Relaxed structures from a DFT study of Cu(CF3C(O)CC(CF3)O) adsorbed on Al-terminated θ-CuAl2(001)

They can include metastable forms and reference structures, such as a clean host or a free molecule. Learned potentials proposed many of the starting structures, and made any amorphous part.

A slab (Al80C5Cu31F6O2), relaxed in rev-vdW-DF2 with the first 60 atoms held:
124
Lattice="13.5152 0 0 0 13.5152 0 0 0 25" pbc="T T F"
Al 2.275 0.068 6
Al 5.474 0.428 6
Al 13.447 2.275 6
Al 3.131 2.635 6
Al 7.681 2.771 6
Al 10.88 3.131 6
Al 5.338 4.978 6
Al 8.537 5.338 6
Al 13.087 5.474 6
Al 2.771 5.834 6
Al 10.744 7.681 6
Al 0.428 8.041 6
Al 4.978 8.177 6
Al 8.177 8.537 6
Al 2.635 10.384 6
Al 5.834 10.744 6
Al 10.384 10.88 6
Al 0.068 11.24 6
Al 8.041 13.087 6
Al 11.24 13.447 6
Cu 0 0 7.218
Cu 9.461 1.352 7.218
Cu 5.406 2.703 7.218
Cu 1.352 4.055 7.218
Cu 10.812 5.406 7.218
Cu 6.758 6.758 7.218
Cu 2.703 8.109 7.218
Cu 12.164 9.461 7.218
Cu 8.109 10.812 7.218
Cu 4.055 12.164 7.218
Al 3.987 0.924 8.435
Al 7.186 1.284 8.435
Al 11.736 1.419 8.435
Al 1.419 1.779 8.435
Al 9.393 3.627 8.435
Al 12.591 3.987 8.435
Al 3.627 4.122 8.435
Al 6.826 4.482 8.435
Al 1.284 6.33 8.435
Al 4.482 6.69 8.435
Al 9.033 6.826 8.435
Al 12.232 7.186 8.435
Al 6.69 9.033 8.435
Al 9.889 9.393 8.435
Al 0.924 9.529 8.435
Al 4.122 9.889 8.435
Al 12.096 11.736 8.435
Al 1.779 12.096 8.435
Al 6.33 12.232 8.435
Al 9.529 12.591 8.435
Cu 0 0 9.653
Cu 9.461 1.352 9.653
Cu 5.406 2.703 9.653
Cu 1.352 4.055 9.653
Cu 10.812 5.406 9.653
Cu 6.758 6.758 9.653
Cu 2.703 8.109 9.653
Cu 12.164 9.461 9.653
Cu 8.109 10.812 9.653
Cu 4.055 12.164 9.653
Al 2.289 0.104 10.819
Al 5.491 0.448 10.82
Al 13.421 2.287 10.81
Al 3.128 2.652 10.813
Al 7.682 2.8 10.784
Al 10.87 3.137 10.849
Al 8.523 5.314 10.792
Al 13.099 5.496 10.808
Al 2.786 5.831 10.815
Al 10.745 7.676 10.841
Al 0.446 8.031 10.839
Al 8.207 8.525 10.764
Al 2.62 10.391 10.792
Al 10.384 10.892 10.829
Al 0.079 11.218 10.829
Al 8.02 13.103 10.808
Al 11.23 13.433 10.817
Al 5.344 4.994 10.9
Al 5.011 8.192 10.855
Al 5.824 10.723 10.853
Cu 2.775 8.124 12.035
Cu 9.457 1.374 12.124
Cu 5.414 2.759 12.146
Cu 1.315 4.085 12.116
Cu 10.806 5.407 12.142
Cu 6.778 6.739 12.068
Cu 8.073 10.808 12.147
Cu 4.074 12.189 12.143
Cu 0.006 13.511 12.128
Cu 12.169 9.437 12.157
Al 9.169 3.7 13.039
Al 3.954 0.976 13.099
Al 11.75 1.457 13.091
Al 1.461 1.783 13.078
Al 12.569 3.943 13.092
Al 3.562 4.156 13.082
Al 9.01 6.824 13.111
Al 12.39 7.106 13.066
Al 9.849 9.32 13.09
Al 12.032 11.748 13.092
Al 1.75 12.006 13.057
Al 6.386 12.416 13.059
Al 9.551 12.599 13.085
Al 7.204 1.394 13.151
Al 4.506 6.642 13.175
Al 6.849 8.922 13.173
Al 0.907 9.479 13.238
Al 4.012 10.004 13.198
Al 1.448 6.33 13.3
Al 6.675 4.58 13.433
O 5.446 9.476 14.249
Cu 2.768 8.255 14.456
C 5.109 7.209 15.01
O 6.16 5.09 15.071
C 4.654 8.585 15.226
C 5.833 6.247 15.661
F 4.249 10.657 16.298
C 4.7 9.378 16.514
F 7.633 7.036 16.992
F 5.949 9.513 17.037
C 6.459 6.33 17.053
F 6.766 5.11 17.543
F 3.904 8.836 17.457
F 5.667 6.938 17.956

A slab (Al80C5Cu31F6O2), relaxed in rev-vdW-DF2 with the first 60 atoms held:
124
Lattice="13.5152 0 0 0 13.5152 0 0 0 25" pbc="T T F"
Al 2.275 0.068 6
Al 5.474 0.428 6
Al 13.447 2.275 6
Al 3.131 2.635 6
Al 7.681 2.771 6
Al 10.88 3.131 6
Al 5.338 4.978 6
Al 8.537 5.338 6
Al 13.087 5.474 6
Al 2.771 5.834 6
Al 10.744 7.681 6
Al 0.428 8.041 6
Al 4.978 8.177 6
Al 8.177 8.537 6
Al 2.635 10.384 6
Al 5.834 10.744 6
Al 10.384 10.88 6
Al 0.068 11.24 6
Al 8.041 13.087 6
Al 11.24 13.447 6
Cu 0 0 7.218
Cu 9.461 1.352 7.218
Cu 5.406 2.703 7.218
Cu 1.352 4.055 7.218
Cu 10.812 5.406 7.218
Cu 6.758 6.758 7.218
Cu 2.703 8.109 7.218
Cu 12.164 9.461 7.218
Cu 8.109 10.812 7.218
Cu 4.055 12.164 7.218
Al 3.987 0.924 8.435
Al 7.186 1.284 8.435
Al 11.736 1.419 8.435
Al 1.419 1.779 8.435
Al 9.393 3.627 8.435
Al 12.591 3.987 8.435
Al 3.627 4.122 8.435
Al 6.826 4.482 8.435
Al 1.284 6.33 8.435
Al 4.482 6.69 8.435
Al 9.033 6.826 8.435
Al 12.232 7.186 8.435
Al 6.69 9.033 8.435
Al 9.889 9.393 8.435
Al 0.924 9.529 8.435
Al 4.122 9.889 8.435
Al 12.096 11.736 8.435
Al 1.779 12.096 8.435
Al 6.33 12.232 8.435
Al 9.529 12.591 8.435
Cu 0 0 9.653
Cu 9.461 1.352 9.653
Cu 5.406 2.703 9.653
Cu 1.352 4.055 9.653
Cu 10.812 5.406 9.653
Cu 6.758 6.758 9.653
Cu 2.703 8.109 9.653
Cu 12.164 9.461 9.653
Cu 8.109 10.812 9.653
Cu 4.055 12.164 9.653
Al 4.986 8.206 10.623
Al 2.296 0.125 10.778
Al 5.504 0.401 10.795
Al 13.418 2.296 10.813
Al 3.137 2.646 10.798
Al 7.689 2.804 10.839
Al 10.88 3.133 10.814
Al 5.335 4.98 10.813
Al 13.097 5.516 10.819
Al 2.786 5.835 10.816
Al 10.717 7.712 10.768
Al 0.44 8.042 10.825
Al 8.188 8.563 10.819
Al 2.656 10.394 10.808
Al 10.388 10.902 10.825
Al 0.087 11.246 10.829
Al 8.015 13.082 10.778
Al 11.218 13.441 10.795
Al 8.529 5.374 10.851
Al 5.837 10.725 11.002
Cu 13.489 0.058 12.119
Cu 9.426 1.391 12.111
Cu 5.453 2.684 12.112
Cu 1.337 4.069 12.118
Cu 10.841 5.42 12.117
Cu 8.158 10.833 12.09
Cu 4.046 12.206 12.109
Cu 6.768 6.823 12.202
Cu 2.772 8.164 12.197
Cu 12.136 9.512 12.166
Cu 5.188 8.628 12.926
Al 7.129 1.051 13.037
Al 9.22 6.978 13.031
Al 4.017 0.941 13.107
Al 11.685 1.461 13.105
Al 1.509 1.777 13.058
Al 9.35 3.681 13.094
Al 12.573 3.928 13.077
Al 6.867 4.483 13.1
Al 1.23 6.368 13.082
Al 4.387 6.354 13.075
Al 12.257 7.217 13.107
Al 0.895 9.586 13.092
Al 11.978 11.864 13.072
Al 1.703 12.2 13.071
Al 9.463 12.677 13.119
Al 3.576 3.899 13.207
Al 6.272 12.077 13.406
Al 10.05 9.67 13.459
Al 3.47 10.288 13.537
Al 7.489 8.89 13.558
O 4.867 9.83 14.592
C 5.887 10.793 15.038
C 7.222 10.141 15.1
O 9.595 9.911 15.181
C 8.439 10.444 15.652
F 3.955 11.854 15.942
C 5.259 11.49 16.232
F 8.7 12.75 16.219
F 5.896 12.644 16.544
C 8.741 11.465 16.74
F 9.977 11.313 17.255
F 5.188 10.735 17.35
F 7.871 11.427 17.766

A slab (Al80C5Cu31F6O2), relaxed in rev-vdW-DF2 with the first 60 atoms held:
124
Lattice="13.5152 0 0 0 13.5152 0 0 0 25" pbc="T T F"
Al 2.275 0.068 6
Al 5.474 0.428 6
Al 13.447 2.275 6
Al 3.131 2.635 6
Al 7.681 2.771 6
Al 10.88 3.131 6
Al 5.338 4.978 6
Al 8.537 5.338 6
Al 13.087 5.474 6
Al 2.771 5.834 6
Al 10.744 7.681 6
Al 0.428 8.041 6
Al 4.978 8.177 6
Al 8.177 8.537 6
Al 2.635 10.384 6
Al 5.834 10.744 6
Al 10.384 10.88 6
Al 0.068 11.24 6
Al 8.041 13.087 6
Al 11.24 13.447 6
Cu 0 0 7.218
Cu 9.461 1.352 7.218
Cu 5.406 2.703 7.218
Cu 1.352 4.055 7.218
Cu 10.812 5.406 7.218
Cu 6.758 6.758 7.218
Cu 2.703 8.109 7.218
Cu 12.164 9.461 7.218
Cu 8.109 10.812 7.218
Cu 4.055 12.164 7.218
Al 3.987 0.924 8.435
Al 7.186 1.284 8.435
Al 11.736 1.419 8.435
Al 1.419 1.779 8.435
Al 9.393 3.627 8.435
Al 12.591 3.987 8.435
Al 3.627 4.122 8.435
Al 6.826 4.482 8.435
Al 1.284 6.33 8.435
Al 4.482 6.69 8.435
Al 9.033 6.826 8.435
Al 12.232 7.186 8.435
Al 6.69 9.033 8.435
Al 9.889 9.393 8.435
Al 0.924 9.529 8.435
Al 4.122 9.889 8.435
Al 12.096 11.736 8.435
Al 1.779 12.096 8.435
Al 6.33 12.232 8.435
Al 9.529 12.591 8.435
Cu 0 0 9.653
Cu 9.461 1.352 9.653
Cu 5.406 2.703 9.653
Cu 1.352 4.055 9.653
Cu 10.812 5.406 9.653
Cu 6.758 6.758 9.653
Cu 2.703 8.109 9.653
Cu 12.164 9.461 9.653
Cu 8.109 10.812 9.653
Cu 4.055 12.164 9.653
Al 2.285 0.103 10.816
Al 13.448 2.283 10.804
Al 3.134 2.651 10.843
Al 7.703 2.8 10.816
Al 10.921 3.118 10.777
Al 5.3 4.975 10.783
Al 13.081 5.494 10.823
Al 2.775 5.826 10.817
Al 10.731 7.68 10.813
Al 0.422 8.023 10.821
Al 4.98 8.187 10.834
Al 8.207 8.539 10.803
Al 2.62 10.4 10.811
Al 5.821 10.733 10.761
Al 10.399 10.892 10.795
Al 0.089 11.228 10.8
Al 8.017 13.084 10.816
Al 11.246 13.424 10.804
Al 5.5 0.412 10.873
Al 8.514 5.319 10.854
Cu 5.464 2.679 12.024
Cu 9.503 1.334 12.106
Cu 1.345 4.075 12.129
Cu 2.704 8.109 12.136
Cu 12.175 9.449 12.111
Cu 8.104 10.835 12.114
Cu 0.004 13.513 12.11
Cu 10.757 5.384 12.16
Cu 6.757 6.762 12.152
Cu 4.044 12.226 12.15
Al 7.302 1.172 13.048
Al 9.666 12.539 13.038
Al 11.767 1.455 13.091
Al 1.353 1.807 13.123
Al 9.358 3.576 13.081
Al 12.559 3.945 13.093
Al 1.214 6.359 13.1
Al 4.41 6.57 13.054
Al 9.065 6.984 13.069
Al 12.245 7.168 13.099
Al 6.655 9.053 13.075
Al 9.918 9.445 13.119
Al 0.94 9.581 13.088
Al 4.128 9.89 13.087
Al 12.131 11.712 13.111
Al 1.756 12.067 13.089
Al 3.852 1.016 13.154
Al 6.532 4.598 13.248
Al 3.535 4.054 13.295
Al 6.169 11.835 13.267
O 7.979 4.021 14.278
O 6.842 13.175 14.303
Cu 5.248 2.735 14.44
C 7.104 1.845 14.939
C 7.156 3.229 15.242
C 6.575 0.632 15.307
F 5.222 12.476 16.282
C 6.009 0.045 16.566
C 7.385 3.838 16.593
F 7.086 5.167 16.611
F 8.695 3.74 16.979
F 5.254 0.929 17.247
F 6.98 13.116 17.412
F 6.642 3.233 17.542

A slab (Al80C5Cu31F6O2), relaxed in rev-vdW-DF2 with the first 60 atoms held:
124
Lattice="13.5152 0 0 0 13.5152 0 0 0 25" pbc="T T F"
Al 2.275 0.068 6
Al 5.474 0.428 6
Al 13.447 2.275 6
Al 3.131 2.635 6
Al 7.681 2.771 6
Al 10.88 3.131 6
Al 5.338 4.978 6
Al 8.537 5.338 6
Al 13.087 5.474 6
Al 2.771 5.834 6
Al 10.744 7.681 6
Al 0.428 8.041 6
Al 4.978 8.177 6
Al 8.177 8.537 6
Al 2.635 10.384 6
Al 5.834 10.744 6
Al 10.384 10.88 6
Al 0.068 11.24 6
Al 8.041 13.087 6
Al 11.24 13.447 6
Cu 0 0 7.218
Cu 9.461 1.352 7.218
Cu 5.406 2.703 7.218
Cu 1.352 4.055 7.218
Cu 10.812 5.406 7.218
Cu 6.758 6.758 7.218
Cu 2.703 8.109 7.218
Cu 12.164 9.461 7.218
Cu 8.109 10.812 7.218
Cu 4.055 12.164 7.218
Al 3.987 0.924 8.435
Al 7.186 1.284 8.435
Al 11.736 1.419 8.435
Al 1.419 1.779 8.435
Al 9.393 3.627 8.435
Al 12.591 3.987 8.435
Al 3.627 4.122 8.435
Al 6.826 4.482 8.435
Al 1.284 6.33 8.435
Al 4.482 6.69 8.435
Al 9.033 6.826 8.435
Al 12.232 7.186 8.435
Al 6.69 9.033 8.435
Al 9.889 9.393 8.435
Al 0.924 9.529 8.435
Al 4.122 9.889 8.435
Al 12.096 11.736 8.435
Al 1.779 12.096 8.435
Al 6.33 12.232 8.435
Al 9.529 12.591 8.435
Cu 0 0 9.653
Cu 9.461 1.352 9.653
Cu 5.406 2.703 9.653
Cu 1.352 4.055 9.653
Cu 10.812 5.406 9.653
Cu 6.758 6.758 9.653
Cu 2.703 8.109 9.653
Cu 12.164 9.461 9.653
Cu 8.109 10.812 9.653
Cu 4.055 12.164 9.653
Al 2.289 0.11 10.78
Al 5.507 0.422 10.81
Al 13.413 2.29 10.807
Al 3.123 2.643 10.819
Al 7.688 2.786 10.815
Al 10.88 3.119 10.806
Al 5.327 4.973 10.817
Al 8.543 5.328 10.819
Al 13.084 5.522 10.842
Al 2.803 5.818 10.78
Al 5.003 8.204 10.808
Al 8.244 8.52 10.769
Al 2.628 10.405 10.789
Al 5.847 10.735 10.82
Al 0.056 11.248 10.849
Al 8.047 13.078 10.836
Al 11.23 13.398 10.789
Al 10.79 7.689 10.876
Al 0.411 8.041 10.85
Al 10.405 10.852 10.886
Cu 13.512 0.023 12.095
Cu 9.443 1.332 12.115
Cu 5.397 2.707 12.13
Cu 10.81 5.403 12.144
Cu 6.743 6.743 12.107
Cu 2.752 8.087 12.104
Cu 12.149 9.451 12.122
Cu 8.133 10.815 12.136
Cu 4.07 12.173 12.115
Cu 1.303 4.106 12.152
Al 1.251 6.401 13.05
Al 8.992 6.937 13.025
Al 1.205 9.672 13.024
Al 3.925 0.944 13.07
Al 7.158 1.229 13.088
Al 11.693 1.346 13.136
Al 1.441 1.801 13.081
Al 9.366 3.603 13.101
Al 12.506 3.839 13.059
Al 3.612 4.166 13.099
Al 6.888 4.46 13.085
Al 4.483 6.627 13.09
Al 6.731 9.017 13.11
Al 4.244 9.872 13.075
Al 1.808 12.253 13.142
Al 6.344 12.258 13.109
Al 9.692 12.562 13.061
Al 12.234 11.786 13.311
Al 11.747 7.267 13.448
Al 9.801 9.482 13.395
O 13.454 6.778 14.283
Cu 12.973 9.788 14.5
C 11.897 8.213 15.235
O 9.972 9.629 15.183
C 13.294 7.852 15.26
C 11.113 9.242 15.78
F 1.976 7.324 15.955
C 0.719 7.639 16.412
F 0.347 6.608 17.219
F 0.832 8.739 17.181
C 11.283 9.8 17.192
F 12.227 10.791 17.247
F 10.136 10.324 17.661
F 11.683 8.836 18.057
